Relaxed structures from a DFT study of cleavage through a sheet of As on Si sites in the (100) plane of Si (Fd-3m); 1.69 As per nm² or 1 per 4 primitive cells of the plane, neutral cell, cut between atomic planes 1.36 Å apart

They can include metastable forms, forms that only their symmetry keeps from distorting, and reference structures, such as a clean host or a free molecule. Many lattices were held, and may come from another functional. Learned potentials proposed many of the starting structures, and made any amorphous part.

A slab (14 Si atoms), relaxed in r2SCAN with the first 4 atoms held:
14
Lattice="3.8467 0 0 0 3.8467 0 0 0 30.2" pbc="T T F"
Si 0 0 13.05
Si 1.923 0 14.41
Si 1.923 1.923 15.77
Si 0 1.923 17.13
Si 0.637 1.924 6.388
Si 3.839 0 7.587
Si 1.934 0 8.969
Si 1.923 1.923 10.329
Si 0 1.923 11.691
Si 0 0 18.489
Si 1.924 0.003 19.852
Si 1.937 1.927 21.21
Si 3.843 1.917 22.591
Si 0.617 3.841 23.806

A slab (56 Si atoms), relaxed in r2SCAN with the first 16 atoms held:
56
Lattice="7.6933 0 0 0 7.6933 0 0 0 30.2" pbc="T T F"
Si 0 0 13.05
Si 3.847 0 13.05
Si 0 3.846 13.05
Si 3.847 3.846 13.05
Si 1.923 0 14.41
Si 5.77 0 14.41
Si 1.923 3.846 14.41
Si 5.77 3.846 14.41
Si 1.923 1.923 15.77
Si 5.77 1.923 15.77
Si 1.923 5.77 15.77
Si 5.77 5.77 15.77
Si 0 1.923 17.13
Si 3.847 1.923 17.13
Si 0 5.77 17.13
Si 3.847 5.77 17.13
Si 0.631 1.923 6.385
Si 4.478 1.923 6.385
Si 0.631 5.77 6.385
Si 4.478 5.77 6.385
Si 3.837 0 7.587
Si 7.683 0 7.587
Si 3.837 3.846 7.587
Si 7.683 3.846 7.587
Si 1.932 0 8.969
Si 5.779 0 8.969
Si 1.932 3.846 8.969
Si 5.779 3.846 8.969
Si 1.922 1.923 10.328
Si 5.769 1.923 10.328
Si 1.922 5.77 10.328
Si 5.769 5.77 10.328
Si 3.846 1.923 11.691
Si 7.692 1.923 11.691
Si 3.846 5.77 11.691
Si 7.692 5.77 11.691
Si -0.001 0 18.489
Si 3.846 0 18.489
Si -0.001 3.846 18.489
Si 3.846 3.846 18.489
Si 1.923 0 19.852
Si 5.769 0 19.852
Si 1.923 3.846 19.852
Si 5.769 3.846 19.852
Si 1.933 1.923 21.21
Si 5.78 1.923 21.21
Si 1.933 5.77 21.21
Si 5.78 5.77 21.21
Si 3.839 1.923 22.591
Si 7.686 1.923 22.591
Si 3.839 5.77 22.591
Si 7.686 5.77 22.591
Si 0.616 0 23.801
Si 4.463 0 23.801
Si 0.616 3.846 23.801
Si 4.463 3.846 23.801

A slab (1 As and 55 Si atoms), relaxed in r2SCAN with the first 16 atoms held:
56
Lattice="7.6933 0 0 0 7.6933 0 0 0 30.2" pbc="T T F"
Si 0 0 13.05
Si 3.847 0 13.05
Si 0 3.847 13.05
Si 3.847 3.847 13.05
Si 1.923 0 14.41
Si 5.77 0 14.41
Si 1.923 3.847 14.41
Si 5.77 3.847 14.41
Si 1.923 1.923 15.77
Si 5.77 1.923 15.77
Si 1.923 5.77 15.77
Si 5.77 5.77 15.77
Si 0 1.923 17.13
Si 3.847 1.923 17.13
Si 0 5.77 17.13
Si 3.847 5.77 17.13
Si 4.479 1.923 6.13
Si 7.058 5.77 6.128
Si 6.702 1.923 6.845
Si 4.837 5.77 6.845
Si 3.954 0.104 7.577
Si 3.954 3.742 7.577
Si 7.583 3.952 7.576
Si 7.584 7.588 7.576
Si 1.922 0 8.822
Si 1.922 3.847 8.822
Si 5.769 0 9.111
Si 5.769 3.847 9.111
Si 1.894 1.923 10.229
Si 1.951 5.77 10.229
Si 5.738 1.923 10.437
Si 5.8 5.77 10.438
Si 0.019 1.923 11.69
Si 3.779 1.923 11.693
Si 0.067 5.77 11.693
Si 3.826 5.77 11.69
Si 3.901 0 18.48
Si 7.664 0 18.486
Si 3.881 3.847 18.496
Si 7.651 3.847 18.49
Si 1.944 0 19.737
Si 1.917 3.847 19.767
Si 5.778 0 19.942
Si 5.767 3.847 19.952
Si 1.893 1.909 21.071
Si 1.893 5.784 21.071
Si 5.798 1.915 21.355
Si 5.798 5.778 21.355
Si 3.75 1.911 22.574
Si 0.133 1.956 22.598
Si 0.133 5.737 22.598
Si 3.75 5.783 22.574
Si 2.776 3.847 23.392
Si 2.913 0 23.585
As 0.551 0 23.995
Si 0.548 3.847 23.981

A slab (1 As and 55 Si atoms, net moment 1 μB), relaxed in r2SCAN with the first 16 atoms held:
56
Lattice="7.6933 0 0 0 7.6933 0 0 0 30.2" pbc="T T F"
Si 0 0 13.05
Si 3.847 0 13.05
Si 0 3.847 13.05
Si 3.847 3.847 13.05
Si 1.923 0 14.41
Si 5.77 0 14.41
Si 1.923 3.847 14.41
Si 5.77 3.847 14.41
Si 1.923 1.923 15.77
Si 5.77 1.923 15.77
Si 1.923 5.77 15.77
Si 5.77 5.77 15.77
Si 0 1.923 17.13
Si 3.847 1.923 17.13
Si 0 5.77 17.13
Si 3.847 5.77 17.13
Si 4.477 1.932 6.125
Si 7.058 5.772 6.126
Si 6.7 1.927 6.839
Si 4.836 5.778 6.839
Si 3.952 0.111 7.57
Si 3.955 3.749 7.577
Si 7.583 3.953 7.574
Si 7.582 7.591 7.573
Si 1.921 0.002 8.819
Si 1.921 3.849 8.821
Si 5.769 3.84 9.112
Si 5.767 7.687 9.108
Si 1.894 1.924 10.228
Si 1.951 5.772 10.228
Si 5.737 1.917 10.438
Si 5.801 5.765 10.438
Si 0.019 1.923 11.69
Si 3.777 1.923 11.693
Si 0.067 5.77 11.693
Si 3.826 5.77 11.69
Si 3.905 0 18.476
Si 7.661 0 18.484
Si 3.878 3.846 18.498
Si 7.646 3.847 18.496
Si 1.944 0.001 19.723
Si 1.912 3.847 19.767
Si 5.777 0.001 19.943
Si 5.76 3.847 19.96
Si 1.892 1.905 21.059
Si 1.892 5.789 21.059
Si 5.784 1.913 21.361
Si 5.784 5.782 21.361
Si 0.134 1.934 22.594
Si 3.726 1.885 22.573
Si 0.134 5.763 22.595
Si 3.726 5.813 22.573
Si 2.765 3.849 23.344
Si 2.946 0.002 23.728
Si 0.555 3.848 23.949
As 0.537 0.001 24.011

A periodic cell of the crystal with a sheet of the guest (Si55As), relaxed in r2SCAN with its height free:
{"group": "C2", "cell": {"a": 10.88, "b": 10.88, "c": 19.218, "beta": 98.14}, "sites": [["As", "2b", 0, 0.2415, 0.5], ["Si", "2a", 0, 0.1162, 0], ["Si", "2a", 0, 0.6164, 0], ["Si", "2b", 0, 0.7414, 0.5], ["Si", "4c", 0.0347, 0.9912, 0.6433], ["Si", "4c", 0.0357, 0.8662, 0.1428], ["Si", "4c", 0.0358, 0.3664, 0.1427], ["Si", "4c", 0.0368, 0.4916, 0.6432], ["Si", "4c", 0.0713, 0.1165, 0.2853], ["Si", "4c", 0.0714, 0.7414, 0.7856], ["Si", "4c", 0.0715, 0.2414, 0.7861], ["Si", "4c", 0.0718, 0.6159, 0.2857], ["Si", "4c", 0.1066, 0.8659, 0.4285], ["Si", "4c", 0.1071, 0.9912, 0.9286], ["Si", "4c", 0.1072, 0.4915, 0.9286], ["Si", "4c", 0.1107, 0.37, 0.4264], ["Si", "4c", 0.1423, 0.6169, 0.5715], ["Si", "4c", 0.1428, 0.7413, 0.0714], ["Si", "4c", 0.1429, 0.2413, 0.0713], ["Si", "4c", 0.1474, 0.1129, 0.5736], ["Si", "4c", 0.1785, 0.9914, 0.214], ["Si", "4c", 0.1786, 0.3663, 0.7147], ["Si", "4c", 0.1786, 0.4913, 0.2141], ["Si", "4c", 0.1788, 0.8669, 0.7142], ["Si", "4c", 0.2136, 0.7426, 0.3566], ["Si", "4c", 0.2142, 0.6165, 0.8572], ["Si", "4c", 0.2143, 0.1163, 0.8573], ["Si", "4c", 0.2148, 0.2402, 0.3566], ["Si", "4c", 0.2497, 0.9914, 0.4985], ["Si", "4c", 0.25, 0.3664, 0.9999]]}
